Relaxed structures: In0.1875Al0.25Ga0.5625As/GaAs0.875P0.125 on GaAs(001)

Each layer is strained to the substrate's lattice, and an alloy is one quasirandom cell.

A superlattice of the two layers (Al7As45Ga36In5P3), relaxed in r2SCAN:
96
Lattice="7.9917 0 0 0 7.9917 0 0 0 34.2409" pbc="T T T"
Al 4.032 0.018 0.735
In 7.946 0.021 0.729
Ga 4.012 3.975 0.697
Ga 7.964 3.964 0.723
As 2.01 3.906 2.078
As 2.09 0.107 2.179
As 5.968 3.99 2.177
As 5.89 7.989 2.31
Ga 2.039 2.041 3.644
In 2.031 5.97 3.637
Al 5.964 2.032 3.655
Al 5.956 5.953 3.658
As 0.008 2.093 5.011
As 3.999 2.014 5.128
As 7.899 5.898 5.097
As 4.084 5.992 5.21
Ga 4.005 0.024 6.59
In 7.98 0.022 6.572
Ga 4.004 3.985 6.574
Ga 7.984 3.975 6.569
As 2.011 3.995 7.981
As 5.982 3.989 7.995
As 2.086 0.001 8.091
As 5.902 0.01 8.11
Ga 5.96 2.037 9.446
Ga 2.037 2.034 9.452
Ga 2.037 5.957 9.456
Al 5.962 5.96 9.455
As 7.983 2.081 10.79
As 0.001 5.903 10.811
As 4.011 2.013 10.912
As 4.001 5.979 10.934
Al 4.008 0.014 12.336
In 7.977 0.009 12.331
Ga 4.008 3.982 12.349
Ga 7.977 3.978 12.305
As 1.985 3.912 13.708
As 2.094 0.1 13.813
As 6.004 3.996 13.785
As 5.893 7.985 13.877
Al 5.982 2.016 15.237
Ga 2.012 2.041 15.267
In 2.01 5.966 15.274
Al 5.98 5.971 15.251
As 4.012 2.036 16.691
As 7.979 2.012 16.661
As 4.103 5.965 16.786
As 7.886 5.984 16.754
Ga 4.015 0.025 18.103
Ga 7.973 0.023 18.098
Ga 7.931 3.975 18.145
Ga 4.058 3.977 18.185
As 1.996 0.006 19.491
As 5.997 0.026 19.531
As 1.989 3.99 19.507
P 6.005 3.973 19.547
Ga 1.991 1.997 20.918
Ga 6.002 2.042 20.923
Ga 1.996 5.994 20.901
Ga 5.998 5.952 20.876
As 0.002 2.002 22.342
As 3.995 2.004 22.316
As 4.002 5.987 22.298
As 7.988 5.989 22.306
Ga 0.004 4.01 23.74
Ga 3.993 3.998 23.722
Ga 4 7.988 23.712
Ga 7.988 7.977 23.731
As 2.007 4.006 25.141
As 5.985 4.005 25.136
As 2.005 7.979 25.137
As 5.986 7.98 25.132
Ga 1.999 2.001 26.534
Ga 5.993 1.994 26.524
Ga 2.043 5.989 26.571
Ga 5.949 5.995 26.56
As 4.002 1.994 27.932
As 7.985 2.003 27.941
P 4.001 5.992 27.923
As 7.987 5.986 27.933
Ga 4.036 4.043 29.287
Ga 3.995 7.938 29.29
Ga 0.001 7.984 29.331
Ga 7.949 4.001 29.361
As 2.026 4.004 30.693
P 5.963 4.014 30.675
As 2.008 7.976 30.729
As 5.984 7.972 30.713
Ga 5.962 2.06 32.023
Ga 2.028 2.012 32.108
Ga 5.977 5.93 32.085
Ga 2.014 5.971 32.136
As 7.958 2.089 33.42
As 4.031 1.991 33.518
As 7.977 5.894 33.487
As 4.01 5.995 33.561
